Relaxed structures: P4/nmm SnO(001) on F-43m ZnS(100)

2 cells of SnO(001) on 2 of ZnS(100), with [1-10] along [001]; the film is strained by +0.0% and +0.0% in the plane and +0.5% along its normal. The learned potential PET-MAD placed the film on the substrate, for up to three pairs of terminations. DFT then relaxed up to 6 Å on each side of the interface, with the rest of the substrate held and the rest of the film rigid, and the same atoms of each slab alone.

The strained slab of P4/nmm SnO(001) alone (20 O and 20 Sn atoms), relaxed in r2SCAN+rVV10:
40
Lattice="3.7975 3.7975 0 -3.7975 3.7975 0 0 0 35.84" pbc="T T F"
Sn -1.897 3.787 7.121
Sn 1.9 3.787 7.121
O 0.002 3.787 8.278
O -1.897 5.685 8.278
O 1.9 5.686 8.278
O 0.001 7.585 8.278
Sn 0.002 1.888 9.432
Sn 0.002 5.685 9.432
Sn -1.893 3.785 11.974
Sn 1.904 3.785 11.974
O 0.005 3.786 13.127
O -1.893 5.683 13.127
O 1.904 5.683 13.127
O 0.005 7.584 13.127
Sn 0.005 1.887 14.279
Sn 0.006 5.684 14.279
Sn -1.893 3.785 16.769
Sn 1.904 3.785 16.769
O 0.005 3.786 17.922
O -1.893 5.683 17.921
O 1.904 5.683 17.921
O 0.005 7.584 17.922
Sn 0.005 1.887 19.074
Sn 0.006 5.684 19.074
Sn -1.893 3.785 21.564
Sn 1.904 3.785 21.564
O 0.005 3.786 22.716
O -1.893 5.683 22.716
O 1.904 5.683 22.716
O 0.005 7.584 22.716
Sn 0.005 1.887 23.869
Sn 0.006 5.684 23.869
Sn -1.898 3.789 26.46
Sn 1.9 3.789 26.46
O 0 3.789 27.612
O -1.899 5.688 27.612
O 1.898 5.688 27.612
O 0 7.587 27.612
Sn 0.001 1.89 28.774
Sn 0.001 5.687 28.774

The interface (20 O, 14 S, 20 Sn and 14 Zn atoms), relaxed in r2SCAN+rVV10:
68
Lattice="3.7975 3.7975 0 -3.7975 3.7975 0 0 0 57.6" pbc="T T F"
S -0.004 1.899 7.066
Zn -0.004 0.452 8.675
Zn -0.002 3.349 8.674
S -1.901 3.801 9.937
S 1.893 3.801 9.939
Zn -1.876 5.699 11.291
Zn 1.87 5.699 11.293
S -0.003 1.899 12.619
S -0.003 5.697 12.648
Zn 0 0 13.974
Zn 0 3.797 13.974
S -1.899 3.798 15.317
S 1.899 3.797 15.317
Zn -1.899 1.899 16.659
Zn 1.899 1.899 16.659
S 0 1.899 18.002
S 0 5.696 18.002
Zn 0 0 19.345
Zn 0 3.797 19.345
S -1.899 3.803 20.696
S 1.899 3.799 20.675
Zn 1.9 1.927 22.031
Zn 1.9 5.678 22.024
S -0.003 1.9 23.383
S 0.005 5.699 23.383
Zn -3.374 3.795 24.662
Zn -0.418 3.795 24.661
S -1.895 3.847 26.255
Sn 0.008 1.973 28.882
Sn 0.002 5.769 28.881
O 0.009 0.073 30.046
O -1.895 1.968 30.04
O 0.008 3.872 30.048
O 1.904 1.97 30.051
Sn -1.891 3.867 31.183
Sn 1.907 3.87 31.183
Sn 0.009 1.977 33.646
Sn 0.009 5.774 33.646
O 0.009 0.077 34.798
O -1.89 1.978 34.799
O 1.908 1.978 34.799
O 0.009 3.875 34.798
Sn -1.89 3.876 35.951
Sn 1.908 3.876 35.951
Sn 0.009 1.977 38.441
Sn 0.009 5.774 38.441
O 0.009 0.077 39.593
O -1.89 1.978 39.593
O 1.908 1.978 39.593
O 0.009 3.875 39.593
Sn -1.89 3.876 40.746
Sn 1.908 3.876 40.746
Sn 0.009 1.977 43.235
Sn 0.009 5.774 43.235
O 0.009 0.077 44.388
O -1.89 1.978 44.388
O 1.908 1.978 44.388
O 0.009 3.875 44.388
Sn -1.89 3.876 45.54
Sn 1.908 3.876 45.54
Sn 0.004 1.981 48.132
Sn 0.004 5.779 48.132
O 0.003 0.083 49.283
O -1.895 1.981 49.283
O 1.902 1.981 49.283
O 0.003 3.88 49.283
Sn -1.895 3.879 50.445
Sn 1.903 3.879 50.445
